Relaxed crystal structures

ThGeTe (I4/mmm), relaxed in PBE:
{"group": "I4/mmm", "cell": {"a": 4.228, "c": 18.387}, "sites": [["Th", "4e", 0, 0, 0.1232], ["Ge", "4c", 0, 0.5, 0], ["Te", "4e", 0, 0, 0.311]]}

ThAsTe (I4/mmm), relaxed in PBE:
{"group": "I4/mmm", "cell": {"a": 4.3, "c": 17.814}, "sites": [["Th", "4e", 0, 0, 0.1189], ["As", "4c", 0, 0.5, 0], ["Te", "4e", 0, 0, 0.3122]]}

ThSiTe (I4/mmm), relaxed in PBE:
{"group": "I4/mmm", "cell": {"a": 4.158, "c": 18.553}, "sites": [["Th", "4e", 0, 0, 0.12], ["Si", "4c", 0, 0.5, 0], ["Te", "4e", 0, 0, 0.311]]}

AlThTe (I4/mmm), relaxed in PBE:
{"group": "I4/mmm", "cell": {"a": 4.303, "c": 18.092}, "sites": [["Th", "4e", 0, 0, 0.1313], ["Al", "4c", 0, 0.5, 0], ["Te", "4e", 0, 0, 0.3174]]}

ThSnTe (I4/mmm), relaxed in PBE:
{"group": "I4/mmm", "cell": {"a": 4.372, "c": 18.747}, "sites": [["Th", "4e", 0, 0, 0.133], ["Sn", "4c", 0, 0.5, 0], ["Te", "4e", 0, 0, 0.3116]]}

Co2Th3Te4 (I-42d), relaxed in PBE:
{"group": "I-42d", "cell": {"a": 9.592, "c": 9.508}, "sites": [["Th", "4a", 0, 0, 0], ["Th", "8d", 0.627, 0.25, 0.125], ["Co", "8d", 0.1212, 0.25, 0.125], ["Te", "16e", 0.9188, 0.1702, 0.2981]]}

Th3Sn2Te2 (I213), relaxed in PBE:
{"group": "I2_13", "cell": {"a": 9.466}, "sites": [["Th", "12b", 0.3702, 0, 0.25], ["Sn", "8a", 0.0805, 0.0805, 0.0805], ["Te", "8a", 0.3284, 0.3284, 0.3284]]}

Th2OsTe (R-3m), relaxed in PBE:
{"group": "R-3m", "cell": {"a": 4.197, "c": 23.068}, "sites": [["Os", "3a", 0, 0, 0], ["Te", "3b", 0, 0, 0.5], ["Th", "6c", 0, 0, 0.2672]]}

Th2OsTe (P63/mmc), relaxed in PBE:
{"group": "P6_3/mmc", "cell": {"a": 4.192, "c": 15.457}, "sites": [["Os", "2a", 0, 0, 0], ["Te", "2d", "1/3", "2/3", 0.75], ["Th", "4f", "1/3", "2/3", 0.0989]]}

Th2IrTe (P63/mmc), relaxed in PBE:
{"group": "P6_3/mmc", "cell": {"a": 4.199, "c": 15.498}, "sites": [["Ir", "2a", 0, 0, 0], ["Te", "2d", "1/3", "2/3", 0.75], ["Th", "4f", "1/3", "2/3", 0.1005]]}

Th2RuTe (P63/mmc), relaxed in PBE:
{"group": "P6_3/mmc", "cell": {"a": 4.152, "c": 15.554}, "sites": [["Ru", "2a", 0, 0, 0], ["Te", "2d", "1/3", "2/3", 0.75], ["Th", "4f", "1/3", "2/3", 0.0992]]}

ThOs (Cmcm), relaxed in PBE:
{"group": "Cmcm", "cell": {"a": 3.983, "b": 11.457, "c": 4.067}, "sites": [["Th", "4c", 0, 0.1408, 0.25], ["Os", "4c", 0, 0.4151, 0.25]]}

Th2OsTe2 (P-3m1), relaxed in PBE:
{"group": "P-3m1", "cell": {"a": 4.319, "c": 10.647}, "sites": [["Os", "1a", 0, 0, 0], ["Th", "2d", "1/3", "2/3", 0.1446], ["Te", "2d", "1/3", "2/3", 0.6759]]}

Th2ReTe (P63/mmc), relaxed in PBE:
{"group": "P6_3/mmc", "cell": {"a": 4.239, "c": 15.285}, "sites": [["Re", "2a", 0, 0, 0], ["Te", "2d", "1/3", "2/3", 0.75], ["Th", "4f", "1/3", "2/3", 0.0989]]}
